Relaxed structures from a DFT study of MgCp2 adsorbed on Ru(0001), with a quarter layer of O in hcp hollows (2×2)

They can include metastable forms and reference structures, such as a clean host or a free molecule. Learned potentials proposed many of the starting structures, and made any amorphous part.

A slab (C10H10MgO4Ru64), relaxed in r2SCAN+rVV10 with the first 32 atoms held:
89
Lattice="10.788 0 0 -5.394 9.3427 0 0 0 28" pbc="T T F"
Ru 0 1.557 5
Ru 2.697 1.557 5
Ru 5.394 1.557 5
Ru 8.091 1.557 5
Ru -1.349 3.893 5
Ru 1.349 3.893 5
Ru 4.045 3.893 5
Ru 6.743 3.893 5
Ru -2.697 6.229 5
Ru 0 6.229 5
Ru 2.697 6.229 5
Ru 5.394 6.229 5
Ru -4.045 8.564 5
Ru -1.349 8.564 5
Ru 1.349 8.564 5
Ru 4.045 8.564 5
Ru 1.349 0.779 7.126
Ru 4.045 0.779 7.126
Ru 6.743 0.779 7.126
Ru 9.44 0.779 7.126
Ru 0 3.114 7.126
Ru 2.697 3.114 7.126
Ru 5.394 3.114 7.126
Ru 8.091 3.114 7.126
Ru -1.349 5.45 7.126
Ru 1.349 5.45 7.126
Ru 4.045 5.45 7.126
Ru 6.743 5.45 7.126
Ru -2.697 7.786 7.126
Ru 0 7.786 7.126
Ru 2.697 7.786 7.126
Ru 5.394 7.786 7.126
Ru 0.01 1.557 9.214
Ru 5.399 1.552 9.214
Ru -2.688 6.226 9.211
Ru 2.702 6.226 9.212
Ru 2.704 1.529 9.265
Ru 8.091 1.54 9.261
Ru -1.329 3.897 9.269
Ru 1.328 3.905 9.264
Ru 4.069 3.903 9.27
Ru 6.731 3.897 9.271
Ru 0.008 6.202 9.268
Ru 5.393 6.209 9.275
Ru -4.024 8.572 9.268
Ru -1.37 8.58 9.265
Ru 1.376 8.572 9.275
Ru 4.029 8.572 9.271
Ru 9.376 0.744 11.313
Ru 2.693 3.11 11.264
Ru 8.107 3.109 11.342
Ru 5.38 3.2 11.347
Ru -1.257 5.414 11.344
Ru 6.668 5.404 11.328
Ru 0.002 7.787 11.269
Ru 5.394 7.801 11.342
Ru -2.684 7.881 11.341
Ru 1.438 0.738 11.353
Ru 3.965 0.734 11.359
Ru 6.819 0.726 11.355
Ru 0.012 3.195 11.366
Ru 1.266 5.401 11.355
Ru 4.119 5.388 11.351
Ru 2.689 7.877 11.364
O 5.389 1.552 12.491
O -2.695 6.239 12.468
O 2.689 6.216 12.483
O 0.013 1.533 12.595
H 5.811 6.867 13.168
H 7.18 3.87 13.432
C 8.078 3.278 13.647
C 5.555 7.648 13.905
H -1.184 4.909 13.96
Mg 10.033 0.487 14.076
C -1.555 3.931 14.232
H -3.275 8.682 14.231
H 7.017 1.42 14.328
C 7.879 2.068 14.414
H 3.516 6.967 14.518
C -4.266 8.446 14.592
C 4.401 7.541 14.747
C -1.053 3.147 15.242
C 8.876 1.999 15.382
C -4.83 8.852 15.809
H -0.189 3.366 15.854
C 4.653 8.276 15.909
H 8.902 1.294 16.203
H 1.045 0.126 16.556
H 3.978 8.384 16.745

A slab (C10H10MgO4Ru64), relaxed in r2SCAN+rVV10 with the first 32 atoms held:
89
Lattice="10.788 0 0 -5.394 9.3427 0 0 0 28" pbc="T T F"
Ru 0 1.557 5
Ru 2.697 1.557 5
Ru 5.394 1.557 5
Ru 8.091 1.557 5
Ru -1.349 3.893 5
Ru 1.349 3.893 5
Ru 4.045 3.893 5
Ru 6.743 3.893 5
Ru -2.697 6.229 5
Ru 0 6.229 5
Ru 2.697 6.229 5
Ru 5.394 6.229 5
Ru -4.045 8.564 5
Ru -1.349 8.564 5
Ru 1.349 8.564 5
Ru 4.045 8.564 5
Ru 1.349 0.779 7.126
Ru 4.045 0.779 7.126
Ru 6.743 0.779 7.126
Ru 9.44 0.779 7.126
Ru 0 3.114 7.126
Ru 2.697 3.114 7.126
Ru 5.394 3.114 7.126
Ru 8.091 3.114 7.126
Ru -1.349 5.45 7.126
Ru 1.349 5.45 7.126
Ru 4.045 5.45 7.126
Ru 6.743 5.45 7.126
Ru -2.697 7.786 7.126
Ru 0 7.786 7.126
Ru 2.697 7.786 7.126
Ru 5.394 7.786 7.126
Ru 0.006 1.555 9.214
Ru 5.401 1.555 9.212
Ru -2.691 6.222 9.21
Ru 2.704 6.22 9.215
Ru 2.702 1.532 9.27
Ru 8.093 1.53 9.275
Ru -1.32 3.901 9.269
Ru 1.326 3.904 9.262
Ru 4.072 3.903 9.268
Ru 6.721 3.901 9.265
Ru 0.005 6.207 9.268
Ru 5.395 6.209 9.268
Ru -4.031 8.573 9.274
Ru -1.36 8.577 9.273
Ru 1.369 8.574 9.274
Ru 4.035 8.574 9.258
Ru 3.967 0.75 11.349
Ru 2.698 3.12 11.265
Ru 8.092 3.113 11.269
Ru -1.267 5.387 11.344
Ru 1.278 5.397 11.349
Ru 6.673 5.393 11.34
Ru 0.015 7.779 11.342
Ru 5.386 7.775 11.342
Ru -2.696 7.872 11.328
Ru 2.704 7.86 11.314
Ru 1.44 0.746 11.35
Ru 6.835 0.736 11.366
Ru 9.364 0.744 11.354
Ru 0.002 3.207 11.357
Ru 5.392 3.211 11.356
Ru 4.119 5.396 11.37
O 0.013 1.567 12.489
O 5.4 1.571 12.485
O -2.683 6.22 12.471
O 2.68 6.231 12.594
H -1.004 7.867 13.169
H -4.259 8.159 13.429
C 5.549 7.72 13.65
C -0.198 7.694 13.904
H 6.115 5.565 13.989
Mg 2.156 7.414 14.082
H -0.263 5.476 14.204
H 9.928 0.272 14.296
C 5.485 6.403 14.252
C 4.628 8.543 14.4
H 5.604 0.454 14.542
C 0.019 6.452 14.576
C 0.275 8.741 14.759
C 4.551 6.411 15.259
C 4.033 7.751 15.376
C 0.646 6.728 15.799
H 4.278 5.574 15.887
C 0.787 8.145 15.915
H 3.418 8.117 16.188
H 0.943 5.997 16.538
H 1.209 8.67 16.76

A slab (C10H10MgO4Ru64), relaxed in r2SCAN+rVV10 with the first 32 atoms held:
89
Lattice="10.788 0 0 -5.394 9.3427 0 0 0 28" pbc="T T F"
Ru 0 1.557 5
Ru 2.697 1.557 5
Ru 5.394 1.557 5
Ru 8.091 1.557 5
Ru -1.349 3.893 5
Ru 1.349 3.893 5
Ru 4.045 3.893 5
Ru 6.743 3.893 5
Ru -2.697 6.229 5
Ru 0 6.229 5
Ru 2.697 6.229 5
Ru 5.394 6.229 5
Ru -4.045 8.564 5
Ru -1.349 8.564 5
Ru 1.349 8.564 5
Ru 4.045 8.564 5
Ru 1.349 0.779 7.126
Ru 4.045 0.779 7.126
Ru 6.743 0.779 7.126
Ru 9.44 0.779 7.126
Ru 0 3.114 7.126
Ru 2.697 3.114 7.126
Ru 5.394 3.114 7.126
Ru 8.091 3.114 7.126
Ru -1.349 5.45 7.126
Ru 1.349 5.45 7.126
Ru 4.045 5.45 7.126
Ru 6.743 5.45 7.126
Ru -2.697 7.786 7.126
Ru 0 7.786 7.126
Ru 2.697 7.786 7.126
Ru 5.394 7.786 7.126
Ru 0.002 1.556 9.216
Ru 5.402 1.552 9.213
Ru -2.689 6.225 9.211
Ru 2.701 6.226 9.212
Ru 2.704 1.54 9.261
Ru 8.094 1.529 9.265
Ru -1.322 3.903 9.268
Ru 1.334 3.899 9.267
Ru 4.062 3.895 9.274
Ru 6.724 3.906 9.266
Ru 0.001 6.202 9.268
Ru 5.402 6.21 9.275
Ru -4.023 8.57 9.274
Ru -1.371 8.575 9.271
Ru 1.376 8.577 9.268
Ru 4.03 8.574 9.266
Ru 1.425 0.739 11.318
Ru 9.361 0.742 11.35
Ru 2.685 3.108 11.342
Ru 8.097 3.111 11.264
Ru 5.412 3.201 11.347
Ru 1.266 5.418 11.341
Ru 4.13 5.401 11.331
Ru 6.678 5.394 11.348
Ru -0.001 7.787 11.268
Ru 5.397 7.801 11.342
Ru 2.685 7.877 11.343
Ru 3.979 0.73 11.352
Ru 6.833 0.729 11.358
Ru -0.009 3.195 11.366
Ru -1.257 5.396 11.357
Ru -2.688 7.878 11.363
O 5.417 1.552 12.488
O -2.677 6.218 12.484
O 2.704 6.233 12.471
O 0.002 1.531 12.594
H 4.965 6.886 13.165
H 3.568 3.929 13.425
C 2.713 3.283 13.652
C 5.22 7.666 13.904
H 1.094 4.814 13.992
Mg 0.757 0.504 14.096
H 3.269 8.719 14.214
H 3.884 1.478 14.287
C 1.529 3.86 14.256
C 2.994 2.079 14.398
H -3.542 6.963 14.532
C 4.254 8.472 14.583
C 6.365 7.546 14.756
C 1.089 3.036 15.265
C 2.016 1.936 15.377
C 4.81 8.868 15.808
H 0.228 3.2 15.898
C -4.68 8.279 15.918
H 2.045 1.216 16.185
H 9.722 0.142 16.552
H -4.013 8.377 16.762

A slab (C10H10MgO4Ru64), relaxed in r2SCAN+rVV10 with the first 32 atoms held:
89
Lattice="10.788 0 0 -5.394 9.3427 0 0 0 28" pbc="T T F"
Ru 0 1.557 5
Ru 2.697 1.557 5
Ru 5.394 1.557 5
Ru 8.091 1.557 5
Ru -1.349 3.893 5
Ru 1.349 3.893 5
Ru 4.045 3.893 5
Ru 6.743 3.893 5
Ru -2.697 6.229 5
Ru 0 6.229 5
Ru 2.697 6.229 5
Ru 5.394 6.229 5
Ru -4.045 8.564 5
Ru -1.349 8.564 5
Ru 1.349 8.564 5
Ru 4.045 8.564 5
Ru 1.349 0.779 7.126
Ru 4.045 0.779 7.126
Ru 6.743 0.779 7.126
Ru 9.44 0.779 7.126
Ru 0 3.114 7.126
Ru 2.697 3.114 7.126
Ru 5.394 3.114 7.126
Ru 8.091 3.114 7.126
Ru -1.349 5.45 7.126
Ru 1.349 5.45 7.126
Ru 4.045 5.45 7.126
Ru 6.743 5.45 7.126
Ru -2.697 7.786 7.126
Ru 0 7.786 7.126
Ru 2.697 7.786 7.126
Ru 5.394 7.786 7.126
Ru 0.005 1.553 9.214
Ru 5.403 1.555 9.211
Ru -2.692 6.224 9.211
Ru 2.709 6.227 9.215
Ru 2.697 1.541 9.274
Ru 8.099 1.528 9.269
Ru -1.324 3.905 9.275
Ru 1.335 3.897 9.257
Ru 4.063 3.901 9.268
Ru 6.725 3.907 9.265
Ru 0.002 6.206 9.274
Ru 5.398 6.201 9.267
Ru -4.021 8.573 9.27
Ru -1.365 8.568 9.273
Ru 1.371 8.571 9.269
Ru 4.025 8.579 9.262
Ru 3.97 0.734 11.328
Ru 6.839 0.737 11.344
Ru 2.702 3.128 11.342
Ru 8.093 3.114 11.269
Ru 5.408 3.203 11.341
Ru 1.29 5.408 11.313
Ru 0.013 7.776 11.343
Ru 5.39 7.782 11.264
Ru -2.712 7.869 11.348
Ru 2.708 7.874 11.349
Ru 1.423 0.716 11.351
Ru 9.363 0.732 11.359
Ru -0.007 3.197 11.354
Ru -1.264 5.392 11.366
Ru 4.129 5.414 11.37
Ru 6.658 5.403 11.355
O 0.002 1.546 12.492
O 5.41 1.544 12.468
O -2.707 6.216 12.483
O 2.691 6.243 12.595
H -0.594 8.605 13.173
H 2.882 1.943 13.435
C 2.829 3.017 13.647
C -0.042 7.995 13.907
H 5.01 3.5 13.958
Mg 1.394 6.111 14.071
C 3.98 3.68 14.23
H 1.831 9.176 14.23
H 0.692 3.05 14.332
C 1.687 3.463 14.414
H -1.646 6.564 14.521
C 1.134 8.433 14.591
C -0.707 7.044 14.748
C 3.562 4.513 15.239
C 2.137 4.358 15.381
H 4.19 5.146 15.849
C 1.209 7.739 15.806
C 0.061 6.894 15.907
H 1.546 4.74 16.203
H 1.985 7.847 16.55
H -0.18 6.252 16.742

A slab (C10H10MgO4Ru64), relaxed in rev-vdW-DF2 with the first 32 atoms held:
89
Lattice="10.8452 0 0 -5.4226 9.3922 0 0 0 28.1484" pbc="T T F"
Ru 0 1.565 5.027
Ru 2.711 1.565 5.027
Ru 5.423 1.565 5.027
Ru 8.134 1.565 5.027
Ru -1.356 3.914 5.027
Ru 1.356 3.914 5.027
Ru 4.066 3.914 5.027
Ru 6.779 3.914 5.027
Ru -2.711 6.262 5.027
Ru 0 6.262 5.027
Ru 2.711 6.262 5.027
Ru 5.423 6.262 5.027
Ru -4.066 8.609 5.027
Ru -1.356 8.609 5.027
Ru 1.356 8.609 5.027
Ru 4.066 8.609 5.027
Ru 1.356 0.783 7.164
Ru 4.066 0.783 7.164
Ru 6.779 0.783 7.164
Ru 9.49 0.783 7.164
Ru 0 3.131 7.164
Ru 2.711 3.131 7.164
Ru 5.423 3.131 7.164
Ru 8.134 3.131 7.164
Ru -1.356 5.479 7.164
Ru 1.356 5.479 7.164
Ru 4.066 5.479 7.164
Ru 6.779 5.479 7.164
Ru -2.711 7.827 7.164
Ru 0 7.827 7.164
Ru 2.711 7.827 7.164
Ru 5.423 7.827 7.164
Ru 2.717 1.54 9.312
Ru 0.01 1.566 9.262
Ru 5.427 1.56 9.264
Ru 8.133 1.551 9.308
Ru -1.338 3.917 9.316
Ru 1.336 3.925 9.311
Ru 4.089 3.924 9.317
Ru 6.768 3.917 9.319
Ru 0.007 6.237 9.314
Ru 5.421 6.245 9.324
Ru -2.703 6.26 9.26
Ru 2.716 6.259 9.263
Ru -4.049 8.617 9.317
Ru -1.376 8.624 9.312
Ru 1.381 8.617 9.32
Ru 4.052 8.617 9.32
Ru 2.707 3.126 11.326
Ru 0.002 7.828 11.329
Ru 1.442 0.745 11.412
Ru 3.989 0.74 11.418
Ru 6.851 0.73 11.413
Ru 9.431 0.754 11.372
Ru 8.149 3.125 11.41
Ru 0.012 3.208 11.423
Ru 5.407 3.214 11.407
Ru -1.266 5.445 11.401
Ru 1.274 5.433 11.414
Ru 4.137 5.418 11.41
Ru 6.706 5.434 11.387
Ru 5.421 7.843 11.412
Ru -2.698 7.92 11.4
Ru 2.701 7.916 11.422
O -2.708 6.274 12.535
O 5.417 1.56 12.559
O 2.702 6.247 12.55
O 0.021 1.549 12.664
H 5.87 6.866 13.258
H 7.19 3.881 13.523
C 8.102 3.289 13.713
H -1.225 4.941 14.038
C 5.585 7.671 13.968
Mg 10.042 0.463 14.113
C -1.588 3.951 14.306
H -3.311 8.744 14.306
H 7.05 1.412 14.395
C 7.916 2.067 14.477
H 3.54 6.959 14.577
C -4.309 8.494 14.662
C 4.42 7.554 14.808
C -1.077 3.164 15.314
C 8.919 2.002 15.448
H -0.208 3.387 15.931
C -4.89 8.902 15.873
C 4.652 8.306 15.967
H 8.946 1.296 16.278
H 1 0.145 16.623
H 3.963 8.41 16.804

A slab (C10H10MgO4Ru64), relaxed in vdW-DF2 with the first 32 atoms held:
89
Lattice="11.1785 0 0 -5.5893 9.6809 0 0 0 29.0136" pbc="T T F"
Ru 0 1.613 5.181
Ru 2.795 1.613 5.181
Ru 5.589 1.613 5.181
Ru 8.384 1.613 5.181
Ru -1.398 4.034 5.181
Ru 1.398 4.034 5.181
Ru 4.191 4.034 5.181
Ru 6.987 4.034 5.181
Ru -2.795 6.455 5.181
Ru 0 6.455 5.181
Ru 2.795 6.455 5.181
Ru 5.589 6.455 5.181
Ru -4.191 8.874 5.181
Ru -1.398 8.874 5.181
Ru 1.398 8.874 5.181
Ru 4.191 8.874 5.181
Ru 1.398 0.807 7.384
Ru 4.191 0.807 7.384
Ru 6.987 0.807 7.384
Ru 9.782 0.807 7.384
Ru 0 3.227 7.384
Ru 2.795 3.227 7.384
Ru 5.589 3.227 7.384
Ru 8.384 3.227 7.384
Ru -1.398 5.647 7.384
Ru 1.398 5.647 7.384
Ru 4.191 5.647 7.384
Ru 6.987 5.647 7.384
Ru -2.795 8.068 7.384
Ru 0 8.068 7.384
Ru 2.795 8.068 7.384
Ru 5.589 8.068 7.384
Ru 5.596 1.611 9.541
Ru -2.789 6.45 9.541
Ru 2.799 6.452 9.539
Ru 0.002 1.612 9.556
Ru 2.8 1.584 9.591
Ru 8.39 1.595 9.615
Ru -1.378 4.039 9.614
Ru 4.218 4.049 9.605
Ru 6.974 4.041 9.617
Ru 1.369 4.05 9.6
Ru 0.005 6.423 9.608
Ru 5.59 6.424 9.605
Ru -4.163 8.885 9.592
Ru -1.424 8.89 9.594
Ru 1.427 8.886 9.608
Ru 4.164 8.892 9.601
Ru 2.785 3.222 11.663
Ru -0.002 8.069 11.668
Ru 5.589 8.079 11.663
Ru 1.5 0.748 11.76
Ru 7.077 0.739 11.767
Ru 9.702 0.743 11.779
Ru 4.098 0.754 11.758
Ru 8.397 3.219 11.763
Ru 0.016 3.331 11.775
Ru 5.566 3.33 11.758
Ru -1.293 5.604 11.768
Ru 1.307 5.596 11.777
Ru 4.285 5.594 11.776
Ru 6.887 5.616 11.759
Ru -2.797 8.177 11.76
Ru 2.795 8.173 11.777
O 5.577 1.603 12.886
O -2.792 6.472 12.886
O 2.791 6.457 12.898
O 0.034 1.602 13.037
H 7.302 3.804 13.971
C 8.223 3.301 14.25
H 7.43 1.245 14.714
H -1.655 5.079 14.714
H 3.39 1.44 14.75
H -3.462 8.729 14.783
C 8.182 1.999 14.886
C -1.882 4.039 14.885
Mg 0.276 1.546 14.997
C 2.603 1.143 15.428
C -3.651 9.559 15.447
C 9.198 1.934 15.836
C -1.278 3.219 15.836
C 2.102 1.92 16.516
C -4.561 9.558 16.547
H 9.331 1.139 16.558
H -0.54 3.539 16.558
H 2.429 2.913 16.786
H 5.991 8.731 16.846
C 1.139 1.133 17.213
H 0.59 1.435 18.091
